Relaxed structures from a DFT study of an adlayer of atomic Zn on Ir(111)

They can include metastable forms and reference structures, such as a clean host or a free molecule. Learned potentials proposed many of the starting structures, and made any amorphous part.

A slab (Ir96Zn14), relaxed in rev-vdW-DF2 with the first 64 atoms held:
110
Lattice="10.9144 0 0 -5.4572 9.4522 0 0 0 27.5" pbc="T T F"
Ir 1.364 0.788 6
Ir 4.093 0.788 6
Ir 6.822 0.788 6
Ir 9.55 0.788 6
Ir 0 3.151 6
Ir 2.729 3.151 6
Ir 5.457 3.151 6
Ir 8.186 3.151 6
Ir -1.364 5.514 6
Ir 1.364 5.514 6
Ir 4.093 5.514 6
Ir 6.822 5.514 6
Ir -2.729 7.877 6
Ir 0 7.877 6
Ir 2.729 7.877 6
Ir 5.457 7.877 6
Ir 0 0 8.228
Ir 2.729 0 8.228
Ir 5.457 0 8.228
Ir 8.186 0 8.228
Ir -1.364 2.363 8.228
Ir 1.364 2.363 8.228
Ir 4.093 2.363 8.228
Ir 6.822 2.363 8.228
Ir -2.729 4.726 8.228
Ir 0 4.726 8.228
Ir 2.729 4.726 8.228
Ir 5.457 4.726 8.228
Ir -4.093 7.089 8.228
Ir -1.364 7.089 8.228
Ir 1.364 7.089 8.228
Ir 4.093 7.089 8.228
Ir 0 1.575 10.456
Ir 2.729 1.575 10.456
Ir 5.457 1.575 10.456
Ir 8.186 1.575 10.456
Ir -1.364 3.938 10.456
Ir 1.364 3.938 10.456
Ir 4.093 3.938 10.456
Ir 6.822 3.938 10.456
Ir -2.729 6.301 10.456
Ir 0 6.301 10.456
Ir 2.729 6.301 10.456
Ir 5.457 6.301 10.456
Ir -4.093 8.665 10.456
Ir -1.364 8.665 10.456
Ir 1.364 8.665 10.456
Ir 4.093 8.665 10.456
Ir 1.364 0.788 12.684
Ir 4.093 0.788 12.684
Ir 6.822 0.788 12.684
Ir 9.55 0.788 12.684
Ir 0 3.151 12.684
Ir 2.729 3.151 12.684
Ir 5.457 3.151 12.684
Ir 8.186 3.151 12.684
Ir -1.364 5.514 12.684
Ir 1.364 5.514 12.684
Ir 4.093 5.514 12.684
Ir 6.822 5.514 12.684
Ir -2.729 7.877 12.684
Ir 0 7.877 12.684
Ir 2.729 7.877 12.684
Ir 5.457 7.877 12.684
Ir 0.007 0.001 14.899
Ir 5.465 0.001 14.899
Ir -1.359 2.364 14.896
Ir 1.372 2.365 14.897
Ir 4.098 2.364 14.896
Ir 6.829 2.365 14.897
Ir -2.722 4.718 14.909
Ir 0.006 4.725 14.895
Ir 2.735 4.718 14.909
Ir 5.464 4.725 14.895
Ir -4.088 7.083 14.906
Ir -1.356 7.081 14.908
Ir 1.369 7.083 14.906
Ir 4.101 7.081 14.908
Ir -2.721 9.444 14.883
Ir 2.736 9.444 14.883
Ir 0.008 1.576 17.132
Ir 2.736 1.565 17.1
Ir 5.465 1.576 17.132
Ir 8.193 1.565 17.1
Ir -1.339 3.934 17.119
Ir 1.354 3.936 17.12
Ir 4.119 3.934 17.119
Ir 6.812 3.936 17.12
Ir -2.719 6.289 17.14
Ir 0.01 6.28 17.13
Ir 2.738 6.289 17.14
Ir 5.467 6.28 17.13
Ir -4.085 8.666 17.11
Ir -1.355 8.665 17.109
Ir 1.373 8.666 17.11
Ir 4.102 8.665 17.109
Zn -1.353 2.404 19.276
Zn 1.375 2.404 19.274
Zn 4.104 2.404 19.276
Zn 6.833 2.404 19.274
Zn 2.742 4.693 19.255
Zn 8.199 4.693 19.255
Zn -1.322 7.043 19.276
Zn 1.346 7.044 19.277
Zn 4.135 7.043 19.276
Zn 6.803 7.044 19.277
Zn -5.446 9.441 19.307
Zn -2.718 9.448 19.285
Zn 0.011 9.441 19.307
Zn 2.74 9.448 19.285

A slab (Ir96Zn14), relaxed in rev-vdW-DF2 with the first 64 atoms held:
110
Lattice="10.9144 0 0 -5.4572 9.4522 0 0 0 27.5" pbc="T T F"
Ir 1.364 0.788 6
Ir 4.093 0.788 6
Ir 6.822 0.788 6
Ir 9.55 0.788 6
Ir 0 3.151 6
Ir 2.729 3.151 6
Ir 5.457 3.151 6
Ir 8.186 3.151 6
Ir -1.364 5.514 6
Ir 1.364 5.514 6
Ir 4.093 5.514 6
Ir 6.822 5.514 6
Ir -2.729 7.877 6
Ir 0 7.877 6
Ir 2.729 7.877 6
Ir 5.457 7.877 6
Ir 0 0 8.228
Ir 2.729 0 8.228
Ir 5.457 0 8.228
Ir 8.186 0 8.228
Ir -1.364 2.363 8.228
Ir 1.364 2.363 8.228
Ir 4.093 2.363 8.228
Ir 6.822 2.363 8.228
Ir -2.729 4.726 8.228
Ir 0 4.726 8.228
Ir 2.729 4.726 8.228
Ir 5.457 4.726 8.228
Ir -4.093 7.089 8.228
Ir -1.364 7.089 8.228
Ir 1.364 7.089 8.228
Ir 4.093 7.089 8.228
Ir 0 1.575 10.456
Ir 2.729 1.575 10.456
Ir 5.457 1.575 10.456
Ir 8.186 1.575 10.456
Ir -1.364 3.938 10.456
Ir 1.364 3.938 10.456
Ir 4.093 3.938 10.456
Ir 6.822 3.938 10.456
Ir -2.729 6.301 10.456
Ir 0 6.301 10.456
Ir 2.729 6.301 10.456
Ir 5.457 6.301 10.456
Ir -4.093 8.665 10.456
Ir -1.364 8.665 10.456
Ir 1.364 8.665 10.456
Ir 4.093 8.665 10.456
Ir 1.364 0.788 12.684
Ir 4.093 0.788 12.684
Ir 6.822 0.788 12.684
Ir 9.55 0.788 12.684
Ir 0 3.151 12.684
Ir 2.729 3.151 12.684
Ir 5.457 3.151 12.684
Ir 8.186 3.151 12.684
Ir -1.364 5.514 12.684
Ir 1.364 5.514 12.684
Ir 4.093 5.514 12.684
Ir 6.822 5.514 12.684
Ir -2.729 7.877 12.684
Ir 0 7.877 12.684
Ir 2.729 7.877 12.684
Ir 5.457 7.877 12.684
Ir -1.357 2.363 14.901
Ir 1.373 2.366 14.908
Ir 4.1 2.363 14.901
Ir 6.83 2.366 14.908
Ir -2.721 4.722 14.904
Ir 0.006 4.722 14.903
Ir 2.736 4.722 14.903
Ir 5.463 4.721 14.903
Ir -4.086 7.088 14.894
Ir -1.356 7.077 14.917
Ir 1.371 7.087 14.894
Ir 4.101 7.077 14.917
Ir -5.446 9.447 14.893
Ir -2.726 9.447 14.893
Ir 0.012 9.447 14.893
Ir 2.731 9.447 14.893
Ir 0.007 1.567 17.113
Ir 2.738 1.568 17.115
Ir 5.464 1.566 17.113
Ir 8.195 1.568 17.116
Ir -1.355 3.942 17.13
Ir 1.373 3.945 17.139
Ir 4.102 3.943 17.131
Ir 6.83 3.945 17.138
Ir -2.735 6.29 17.126
Ir 0.025 6.29 17.126
Ir 2.723 6.29 17.126
Ir 5.482 6.29 17.125
Ir -4.081 8.65 17.122
Ir -1.354 8.667 17.102
Ir 1.376 8.65 17.121
Ir 4.103 8.666 17.102
Zn 1.374 0.782 19.303
Zn 4.104 0.781 19.286
Zn 6.833 0.781 19.303
Zn 9.562 0.78 19.284
Zn 0.036 3.184 19.281
Zn 2.711 3.185 19.28
Zn 5.494 3.183 19.28
Zn 8.168 3.187 19.28
Zn -1.355 5.532 19.259
Zn 4.103 5.531 19.259
Zn -2.718 7.827 19.273
Zn 0.015 7.825 19.272
Zn 2.738 7.827 19.273
Zn 5.471 7.823 19.271

A slab (Ir96Zn16), relaxed in rev-vdW-DF2 with the first 64 atoms held:
112
Lattice="10.9144 0 0 -5.4572 9.4522 0 0 0 27.5" pbc="T T F"
Ir 1.364 0.788 6
Ir 4.093 0.788 6
Ir 6.822 0.788 6
Ir 9.55 0.788 6
Ir 0 3.151 6
Ir 2.729 3.151 6
Ir 5.457 3.151 6
Ir 8.186 3.151 6
Ir -1.364 5.514 6
Ir 1.364 5.514 6
Ir 4.093 5.514 6
Ir 6.822 5.514 6
Ir -2.729 7.877 6
Ir 0 7.877 6
Ir 2.729 7.877 6
Ir 5.457 7.877 6
Ir 0 0 8.228
Ir 2.729 0 8.228
Ir 5.457 0 8.228
Ir 8.186 0 8.228
Ir -1.364 2.363 8.228
Ir 1.364 2.363 8.228
Ir 4.093 2.363 8.228
Ir 6.822 2.363 8.228
Ir -2.729 4.726 8.228
Ir 0 4.726 8.228
Ir 2.729 4.726 8.228
Ir 5.457 4.726 8.228
Ir -4.093 7.089 8.228
Ir -1.364 7.089 8.228
Ir 1.364 7.089 8.228
Ir 4.093 7.089 8.228
Ir 0 1.575 10.456
Ir 2.729 1.575 10.456
Ir 5.457 1.575 10.456
Ir 8.186 1.575 10.456
Ir -1.364 3.938 10.456
Ir 1.364 3.938 10.456
Ir 4.093 3.938 10.456
Ir 6.822 3.938 10.456
Ir -2.729 6.301 10.456
Ir 0 6.301 10.456
Ir 2.729 6.301 10.456
Ir 5.457 6.301 10.456
Ir -4.093 8.665 10.456
Ir -1.364 8.665 10.456
Ir 1.364 8.665 10.456
Ir 4.093 8.665 10.456
Ir 1.364 0.788 12.684
Ir 4.093 0.788 12.684
Ir 6.822 0.788 12.684
Ir 9.55 0.788 12.684
Ir 0 3.151 12.684
Ir 2.729 3.151 12.684
Ir 5.457 3.151 12.684
Ir 8.186 3.151 12.684
Ir -1.364 5.514 12.684
Ir 1.364 5.514 12.684
Ir 4.093 5.514 12.684
Ir 6.822 5.514 12.684
Ir -2.729 7.877 12.684
Ir 0 7.877 12.684
Ir 2.729 7.877 12.684
Ir 5.457 7.877 12.684
Ir -1.361 2.361 14.894
Ir 1.368 2.361 14.894
Ir 4.096 2.361 14.894
Ir 6.825 2.361 14.894
Ir -2.725 4.724 14.894
Ir 0.003 4.724 14.894
Ir 2.732 4.724 14.894
Ir 5.461 4.724 14.894
Ir -4.089 7.087 14.894
Ir -1.361 7.087 14.894
Ir 1.368 7.087 14.894
Ir 4.096 7.087 14.894
Ir -5.454 9.45 14.894
Ir -2.725 9.45 14.894
Ir 0.004 9.45 14.894
Ir 2.732 9.45 14.894
Ir 0.011 1.571 17.123
Ir 2.74 1.571 17.123
Ir 5.468 1.571 17.122
Ir 8.197 1.571 17.123
Ir -1.353 3.934 17.123
Ir 1.375 3.934 17.122
Ir 4.104 3.934 17.122
Ir 6.832 3.934 17.123
Ir -2.718 6.297 17.123
Ir 0.011 6.297 17.122
Ir 2.74 6.297 17.123
Ir 5.468 6.297 17.123
Ir -4.082 8.66 17.122
Ir -1.353 8.66 17.122
Ir 1.375 8.66 17.123
Ir 4.104 8.66 17.123
Zn -1.353 2.357 19.314
Zn 1.375 2.357 19.314
Zn 4.105 2.358 19.314
Zn 6.834 2.358 19.315
Zn -2.719 4.721 19.314
Zn 0.011 4.721 19.315
Zn 2.74 4.719 19.315
Zn 5.467 4.721 19.314
Zn -4.083 7.084 19.314
Zn -1.353 7.083 19.314
Zn 1.375 7.083 19.314
Zn 4.103 7.084 19.314
Zn -5.446 9.447 19.315
Zn -2.718 9.446 19.315
Zn 0.01 9.447 19.315
Zn 2.739 9.447 19.314

A slab (Ir96Zn16), relaxed in rev-vdW-DF2 with the first 64 atoms held:
112
Lattice="10.9144 0 0 -5.4572 9.4522 0 0 0 27.5" pbc="T T F"
Ir 1.364 0.788 6
Ir 4.093 0.788 6
Ir 6.822 0.788 6
Ir 9.55 0.788 6
Ir 0 3.151 6
Ir 2.729 3.151 6
Ir 5.457 3.151 6
Ir 8.186 3.151 6
Ir -1.364 5.514 6
Ir 1.364 5.514 6
Ir 4.093 5.514 6
Ir 6.822 5.514 6
Ir -2.729 7.877 6
Ir 0 7.877 6
Ir 2.729 7.877 6
Ir 5.457 7.877 6
Ir 0 0 8.228
Ir 2.729 0 8.228
Ir 5.457 0 8.228
Ir 8.186 0 8.228
Ir -1.364 2.363 8.228
Ir 1.364 2.363 8.228
Ir 4.093 2.363 8.228
Ir 6.822 2.363 8.228
Ir -2.729 4.726 8.228
Ir 0 4.726 8.228
Ir 2.729 4.726 8.228
Ir 5.457 4.726 8.228
Ir -4.093 7.089 8.228
Ir -1.364 7.089 8.228
Ir 1.364 7.089 8.228
Ir 4.093 7.089 8.228
Ir 0 1.575 10.456
Ir 2.729 1.575 10.456
Ir 5.457 1.575 10.456
Ir 8.186 1.575 10.456
Ir -1.364 3.938 10.456
Ir 1.364 3.938 10.456
Ir 4.093 3.938 10.456
Ir 6.822 3.938 10.456
Ir -2.729 6.301 10.456
Ir 0 6.301 10.456
Ir 2.729 6.301 10.456
Ir 5.457 6.301 10.456
Ir -4.093 8.665 10.456
Ir -1.364 8.665 10.456
Ir 1.364 8.665 10.456
Ir 4.093 8.665 10.456
Ir 1.364 0.788 12.684
Ir 4.093 0.788 12.684
Ir 6.822 0.788 12.684
Ir 9.55 0.788 12.684
Ir 0 3.151 12.684
Ir 2.729 3.151 12.684
Ir 5.457 3.151 12.684
Ir 8.186 3.151 12.684
Ir -1.364 5.514 12.684
Ir 1.364 5.514 12.684
Ir 4.093 5.514 12.684
Ir 6.822 5.514 12.684
Ir -2.729 7.877 12.684
Ir 0 7.877 12.684
Ir 2.729 7.877 12.684
Ir 5.457 7.877 12.684
Ir -1.364 2.362 14.897
Ir 1.365 2.362 14.897
Ir 4.093 2.362 14.897
Ir 6.822 2.362 14.897
Ir -2.729 4.725 14.897
Ir 0 4.725 14.897
Ir 2.729 4.725 14.897
Ir 5.457 4.725 14.897
Ir -4.093 7.088 14.897
Ir -1.364 7.088 14.897
Ir 1.364 7.088 14.897
Ir 4.093 7.088 14.897
Ir -5.457 9.451 14.897
Ir -2.729 9.451 14.897
Ir 0 9.451 14.897
Ir 2.729 9.451 14.897
Ir 0 1.571 17.123
Ir 2.729 1.571 17.123
Ir 5.458 1.571 17.123
Ir 8.186 1.571 17.123
Ir -1.364 3.934 17.122
Ir 1.364 3.934 17.123
Ir 4.093 3.934 17.123
Ir 6.822 3.934 17.122
Ir -2.728 6.297 17.123
Ir 0 6.297 17.123
Ir 2.729 6.297 17.122
Ir 5.457 6.297 17.123
Ir -4.093 8.66 17.123
Ir -1.364 8.66 17.122
Ir 1.365 8.66 17.123
Ir 4.093 8.66 17.123
Zn 1.365 0.784 19.31
Zn 4.093 0.783 19.31
Zn 6.822 0.783 19.311
Zn 9.551 0.783 19.31
Zn 0 3.146 19.31
Zn 2.729 3.146 19.309
Zn 5.457 3.146 19.31
Zn 8.186 3.147 19.311
Zn -1.363 5.509 19.311
Zn 1.365 5.509 19.309
Zn 4.093 5.509 19.311
Zn 6.821 5.509 19.31
Zn -2.728 7.873 19.311
Zn -0.001 7.872 19.31
Zn 2.729 7.872 19.31
Zn 5.457 7.872 19.31

A slab (Ir96Zn18), relaxed in rev-vdW-DF2 with the first 64 atoms held:
114
Lattice="10.9144 0 0 -5.4572 9.4522 0 0 0 27.5" pbc="T T F"
Ir 1.364 0.788 6
Ir 4.093 0.788 6
Ir 6.822 0.788 6
Ir 9.55 0.788 6
Ir 0 3.151 6
Ir 2.729 3.151 6
Ir 5.457 3.151 6
Ir 8.186 3.151 6
Ir -1.364 5.514 6
Ir 1.364 5.514 6
Ir 4.093 5.514 6
Ir 6.822 5.514 6
Ir -2.729 7.877 6
Ir 0 7.877 6
Ir 2.729 7.877 6
Ir 5.457 7.877 6
Ir 0 0 8.228
Ir 2.729 0 8.228
Ir 5.457 0 8.228
Ir 8.186 0 8.228
Ir -1.364 2.363 8.228
Ir 1.364 2.363 8.228
Ir 4.093 2.363 8.228
Ir 6.822 2.363 8.228
Ir -2.729 4.726 8.228
Ir 0 4.726 8.228
Ir 2.729 4.726 8.228
Ir 5.457 4.726 8.228
Ir -4.093 7.089 8.228
Ir -1.364 7.089 8.228
Ir 1.364 7.089 8.228
Ir 4.093 7.089 8.228
Ir 0 1.575 10.456
Ir 2.729 1.575 10.456
Ir 5.457 1.575 10.456
Ir 8.186 1.575 10.456
Ir -1.364 3.938 10.456
Ir 1.364 3.938 10.456
Ir 4.093 3.938 10.456
Ir 6.822 3.938 10.456
Ir -2.729 6.301 10.456
Ir 0 6.301 10.456
Ir 2.729 6.301 10.456
Ir 5.457 6.301 10.456
Ir -4.093 8.665 10.456
Ir -1.364 8.665 10.456
Ir 1.364 8.665 10.456
Ir 4.093 8.665 10.456
Ir 1.364 0.788 12.684
Ir 4.093 0.788 12.684
Ir 6.822 0.788 12.684
Ir 9.55 0.788 12.684
Ir 0 3.151 12.684
Ir 2.729 3.151 12.684
Ir 5.457 3.151 12.684
Ir 8.186 3.151 12.684
Ir -1.364 5.514 12.684
Ir 1.364 5.514 12.684
Ir 4.093 5.514 12.684
Ir 6.822 5.514 12.684
Ir -2.729 7.877 12.684
Ir 0 7.877 12.684
Ir 2.729 7.877 12.684
Ir 5.457 7.877 12.684
Ir 5.451 0.007 14.894
Ir 8.188 0.001 14.906
Ir -1.359 2.355 14.913
Ir 1.36 2.363 14.9
Ir 4.094 2.362 14.88
Ir 6.832 2.364 14.91
Ir -2.716 4.729 14.892
Ir 0.006 4.72 14.877
Ir 2.733 4.726 14.917
Ir 5.46 4.724 14.897
Ir -4.083 7.086 14.909
Ir -1.366 7.09 14.911
Ir 1.376 7.09 14.9
Ir 4.093 7.091 14.881
Ir -2.727 9.44 14.911
Ir 5.46 9.44 14.909
Ir 0.014 1.546 17.126
Ir 2.724 1.576 17.074
Ir 5.455 1.596 17.107
Ir 8.191 1.571 17.135
Ir -1.329 3.93 17.11
Ir 1.373 3.941 17.13
Ir 4.102 3.922 17.117
Ir 6.845 3.946 17.104
Ir 0.027 6.291 17.066
Ir 2.749 6.289 17.135
Ir 5.455 6.293 17.078
Ir 4.08 8.647 17.119
Ir 1.353 8.668 17.103
Ir -2.734 6.287 17.154
Ir -4.071 8.662 17.152
Ir -1.33 8.653 17.156
Zn 1.65 0.828 19.317
Zn 3.848 2.078 19.315
Zn -0.215 5.055 19.312
Zn 6.605 5.862 19.348
Zn 4.364 7.107 19.302
Zn -0.025 7.563 19.316
Zn -2.53 7.847 19.286
Zn 10.14 0.2 19.421
Zn 5.804 0.517 19.402
Zn -0.544 2.63 19.42
Zn 6.098 3.065 19.413
Zn 8.34 4.131 19.355
Zn 2.404 8.598 19.466
Zn 4.128 4.669 19.638
Zn 2.011 6.047 19.748
Zn 1.844 3.461 19.772
Zn 8.088 1.631 20.145
Zn -4.577 8.111 20.651

A slab (Ir96Zn18), relaxed in rev-vdW-DF2 with the first 64 atoms held:
114
Lattice="10.9144 0 0 -5.4572 9.4522 0 0 0 27.5" pbc="T T F"
Ir 1.364 0.788 6
Ir 4.093 0.788 6
Ir 6.822 0.788 6
Ir 9.55 0.788 6
Ir 0 3.151 6
Ir 2.729 3.151 6
Ir 5.457 3.151 6
Ir 8.186 3.151 6
Ir -1.364 5.514 6
Ir 1.364 5.514 6
Ir 4.093 5.514 6
Ir 6.822 5.514 6
Ir -2.729 7.877 6
Ir 0 7.877 6
Ir 2.729 7.877 6
Ir 5.457 7.877 6
Ir 0 0 8.228
Ir 2.729 0 8.228
Ir 5.457 0 8.228
Ir 8.186 0 8.228
Ir -1.364 2.363 8.228
Ir 1.364 2.363 8.228
Ir 4.093 2.363 8.228
Ir 6.822 2.363 8.228
Ir -2.729 4.726 8.228
Ir 0 4.726 8.228
Ir 2.729 4.726 8.228
Ir 5.457 4.726 8.228
Ir -4.093 7.089 8.228
Ir -1.364 7.089 8.228
Ir 1.364 7.089 8.228
Ir 4.093 7.089 8.228
Ir 0 1.575 10.456
Ir 2.729 1.575 10.456
Ir 5.457 1.575 10.456
Ir 8.186 1.575 10.456
Ir -1.364 3.938 10.456
Ir 1.364 3.938 10.456
Ir 4.093 3.938 10.456
Ir 6.822 3.938 10.456
Ir -2.729 6.301 10.456
Ir 0 6.301 10.456
Ir 2.729 6.301 10.456
Ir 5.457 6.301 10.456
Ir -4.093 8.665 10.456
Ir -1.364 8.665 10.456
Ir 1.364 8.665 10.456
Ir 4.093 8.665 10.456
Ir 1.364 0.788 12.684
Ir 4.093 0.788 12.684
Ir 6.822 0.788 12.684
Ir 9.55 0.788 12.684
Ir 0 3.151 12.684
Ir 2.729 3.151 12.684
Ir 5.457 3.151 12.684
Ir 8.186 3.151 12.684
Ir -1.364 5.514 12.684
Ir 1.364 5.514 12.684
Ir 4.093 5.514 12.684
Ir 6.822 5.514 12.684
Ir -2.729 7.877 12.684
Ir 0 7.877 12.684
Ir 2.729 7.877 12.684
Ir 5.457 7.877 12.684
Ir 0.002 0.007 14.89
Ir 8.187 -0.001 14.9
Ir -1.36 2.361 14.931
Ir 1.359 2.359 14.9
Ir 4.106 2.361 14.906
Ir 6.832 2.351 14.892
Ir -2.722 4.721 14.902
Ir -0.005 4.723 14.886
Ir 2.735 4.731 14.893
Ir 5.457 4.72 14.899
Ir -4.093 7.095 14.89
Ir -1.368 7.093 14.903
Ir 1.365 7.081 14.905
Ir 4.101 7.083 14.895
Ir 0.002 9.447 14.903
Ir -2.721 9.451 14.905
Ir 2.752 1.582 17.108
Ir 5.489 1.558 17.132
Ir 1.387 3.946 17.062
Ir 4.09 3.94 17.129
Ir 6.817 3.925 17.071
Ir -2.746 6.299 17.113
Ir -0.012 6.289 17.108
Ir 2.752 6.303 17.133
Ir 5.481 6.287 17.114
Ir 1.378 8.637 17.113
Ir 4.099 8.649 17.073
Ir -4.091 8.677 17.105
Ir -1.354 8.657 17.133
Ir 0.022 1.552 17.174
Ir 8.193 1.576 17.151
Ir -1.343 3.954 17.154
Zn -1.278 2.507 19.283
Zn 6.898 2.601 19.318
Zn 2.311 3.091 19.302
Zn 0.241 4.52 19.32
Zn 6.927 5.133 19.315
Zn 2.834 8.096 19.28
Zn 6.229 0.18 19.425
Zn 1.931 0.597 19.355
Zn 4.25 1.596 19.41
Zn -1.655 6.042 19.414
Zn -3.728 7.577 19.421
Zn 5.022 9.423 19.365
Zn 0.562 7.134 19.487
Zn 4.824 6.669 19.638
Zn 2.579 5.511 19.703
Zn 4.731 4.08 19.784
Zn -1.488 8.571 20.143
Zn 8.387 0.853 20.639

A slab (Ir96Zn18), relaxed in rev-vdW-DF2 with the first 64 atoms held:
114
Lattice="10.9144 0 0 -5.4572 9.4522 0 0 0 27.5" pbc="T T F"
Ir 1.364 0.788 6
Ir 4.093 0.788 6
Ir 6.822 0.788 6
Ir 9.55 0.788 6
Ir 0 3.151 6
Ir 2.729 3.151 6
Ir 5.457 3.151 6
Ir 8.186 3.151 6
Ir -1.364 5.514 6
Ir 1.364 5.514 6
Ir 4.093 5.514 6
Ir 6.822 5.514 6
Ir -2.729 7.877 6
Ir 0 7.877 6
Ir 2.729 7.877 6
Ir 5.457 7.877 6
Ir 0 0 8.228
Ir 2.729 0 8.228
Ir 5.457 0 8.228
Ir 8.186 0 8.228
Ir -1.364 2.363 8.228
Ir 1.364 2.363 8.228
Ir 4.093 2.363 8.228
Ir 6.822 2.363 8.228
Ir -2.729 4.726 8.228
Ir 0 4.726 8.228
Ir 2.729 4.726 8.228
Ir 5.457 4.726 8.228
Ir -4.093 7.089 8.228
Ir -1.364 7.089 8.228
Ir 1.364 7.089 8.228
Ir 4.093 7.089 8.228
Ir 0 1.575 10.456
Ir 2.729 1.575 10.456
Ir 5.457 1.575 10.456
Ir 8.186 1.575 10.456
Ir -1.364 3.938 10.456
Ir 1.364 3.938 10.456
Ir 4.093 3.938 10.456
Ir 6.822 3.938 10.456
Ir -2.729 6.301 10.456
Ir 0 6.301 10.456
Ir 2.729 6.301 10.456
Ir 5.457 6.301 10.456
Ir -4.093 8.665 10.456
Ir -1.364 8.665 10.456
Ir 1.364 8.665 10.456
Ir 4.093 8.665 10.456
Ir 1.364 0.788 12.684
Ir 4.093 0.788 12.684
Ir 6.822 0.788 12.684
Ir 9.55 0.788 12.684
Ir 0 3.151 12.684
Ir 2.729 3.151 12.684
Ir 5.457 3.151 12.684
Ir 8.186 3.151 12.684
Ir -1.364 5.514 12.684
Ir 1.364 5.514 12.684
Ir 4.093 5.514 12.684
Ir 6.822 5.514 12.684
Ir -2.729 7.877 12.684
Ir 0 7.877 12.684
Ir 2.729 7.877 12.684
Ir 5.457 7.877 12.684
Ir 0.001 0.004 14.913
Ir 8.196 0.003 14.91
Ir 1.358 2.368 14.896
Ir 4.089 2.363 14.909
Ir 6.82 2.352 14.899
Ir 9.552 2.354 14.91
Ir -2.732 4.73 14.895
Ir 0.005 4.73 14.875
Ir 2.737 4.727 14.916
Ir 5.458 4.722 14.908
Ir -4.09 7.085 14.881
Ir -1.361 7.087 14.916
Ir 1.371 7.079 14.901
Ir 4.106 7.091 14.903
Ir -2.725 9.45 14.898
Ir 0.004 9.45 14.879
Ir 5.447 1.549 17.114
Ir 2.721 1.57 17.108
Ir 4.104 3.929 17.135
Ir 6.836 3.909 17.107
Ir -1.361 3.95 17.065
Ir 1.364 3.952 17.108
Ir -2.721 6.306 17.128
Ir 0.003 6.289 17.132
Ir 2.759 6.307 17.125
Ir 5.492 6.284 17.121
Ir 1.377 8.645 17.073
Ir -4.074 8.651 17.081
Ir -1.341 8.658 17.115
Ir 4.093 8.664 17.147
Ir 0.028 1.561 17.156
Ir 8.192 1.588 17.155
Zn 9.49 0.961 19.288
Zn 8.479 3.269 19.315
Zn -0.164 4.351 19.309
Zn 6.682 7.305 19.306
Zn 2.567 8.098 19.312
Zn 0.382 9.381 19.312
Zn 1.187 0.418 19.352
Zn 3.855 1.383 19.43
Zn 6.205 2.402 19.409
Zn 1.821 2.787 19.36
Zn 2.099 5.291 19.414
Zn 4.319 6.306 19.424
Zn 6.372 4.863 19.474
Zn -2.007 8.33 19.644
Zn -2.128 5.8 19.713
Zn 0.188 6.954 19.744
Zn 4.106 3.82 20.163
Zn 4.831 8.51 20.647

A slab (Ir96Zn18), relaxed in rev-vdW-DF2 with the first 64 atoms held:
114
Lattice="10.9144 0 0 -5.4572 9.4522 0 0 0 27.5" pbc="T T F"
Ir 1.364 0.788 6
Ir 4.093 0.788 6
Ir 6.822 0.788 6
Ir 9.55 0.788 6
Ir 0 3.151 6
Ir 2.729 3.151 6
Ir 5.457 3.151 6
Ir 8.186 3.151 6
Ir -1.364 5.514 6
Ir 1.364 5.514 6
Ir 4.093 5.514 6
Ir 6.822 5.514 6
Ir -2.729 7.877 6
Ir 0 7.877 6
Ir 2.729 7.877 6
Ir 5.457 7.877 6
Ir 0 0 8.228
Ir 2.729 0 8.228
Ir 5.457 0 8.228
Ir 8.186 0 8.228
Ir -1.364 2.363 8.228
Ir 1.364 2.363 8.228
Ir 4.093 2.363 8.228
Ir 6.822 2.363 8.228
Ir -2.729 4.726 8.228
Ir 0 4.726 8.228
Ir 2.729 4.726 8.228
Ir 5.457 4.726 8.228
Ir -4.093 7.089 8.228
Ir -1.364 7.089 8.228
Ir 1.364 7.089 8.228
Ir 4.093 7.089 8.228
Ir 0 1.575 10.456
Ir 2.729 1.575 10.456
Ir 5.457 1.575 10.456
Ir 8.186 1.575 10.456
Ir -1.364 3.938 10.456
Ir 1.364 3.938 10.456
Ir 4.093 3.938 10.456
Ir 6.822 3.938 10.456
Ir -2.729 6.301 10.456
Ir 0 6.301 10.456
Ir 2.729 6.301 10.456
Ir 5.457 6.301 10.456
Ir -4.093 8.665 10.456
Ir -1.364 8.665 10.456
Ir 1.364 8.665 10.456
Ir 4.093 8.665 10.456
Ir 1.364 0.788 12.684
Ir 4.093 0.788 12.684
Ir 6.822 0.788 12.684
Ir 9.55 0.788 12.684
Ir 0 3.151 12.684
Ir 2.729 3.151 12.684
Ir 5.457 3.151 12.684
Ir 8.186 3.151 12.684
Ir -1.364 5.514 12.684
Ir 1.364 5.514 12.684
Ir 4.093 5.514 12.684
Ir 6.822 5.514 12.684
Ir -2.729 7.877 12.684
Ir 0 7.877 12.684
Ir 2.729 7.877 12.684
Ir 5.457 7.877 12.684
Ir 2.728 0.002 14.911
Ir 5.468 0.001 14.9
Ir 8.186 0.003 14.882
Ir 1.366 2.351 14.911
Ir 4.087 2.371 14.894
Ir 6.824 2.364 14.906
Ir 9.552 2.352 14.91
Ir -2.723 4.719 14.913
Ir -0.004 4.726 14.901
Ir 2.729 4.726 14.88
Ir 5.467 4.727 14.911
Ir -4.081 7.092 14.892
Ir -1.359 7.083 14.878
Ir 1.368 7.089 14.918
Ir 4.095 7.087 14.898
Ir -5.448 9.45 14.909
Ir 5.445 1.58 17.104
Ir 8.172 1.559 17.119
Ir -1.351 3.91 17.127
Ir 1.359 3.94 17.074
Ir 6.826 3.934 17.135
Ir 4.09 3.959 17.107
Ir -2.694 6.294 17.111
Ir 0.008 6.305 17.13
Ir 2.737 6.286 17.118
Ir 5.48 6.31 17.104
Ir -1.338 8.655 17.067
Ir 1.384 8.653 17.135
Ir 4.09 8.657 17.079
Ir 0.022 1.573 17.153
Ir 2.762 1.564 17.157
Ir -4.099 8.65 17.152
Zn 8.454 0.024 19.302
Zn 4.065 0.479 19.318
Zn 1.561 0.759 19.286
Zn 0.281 3.195 19.316
Zn 2.478 4.448 19.316
Zn -1.585 7.423 19.315
Zn 5.238 8.23 19.349
Zn 8.77 2.568 19.42
Zn 4.433 2.885 19.405
Zn -1.911 4.998 19.418
Zn 4.729 5.434 19.412
Zn 6.972 6.498 19.355
Zn 6.491 1.515 19.47
Zn 2.758 7.039 19.636
Zn 0.643 8.415 19.746
Zn 0.474 5.83 19.78
Zn 6.718 3.999 20.145
Zn -0.486 1.031 20.648
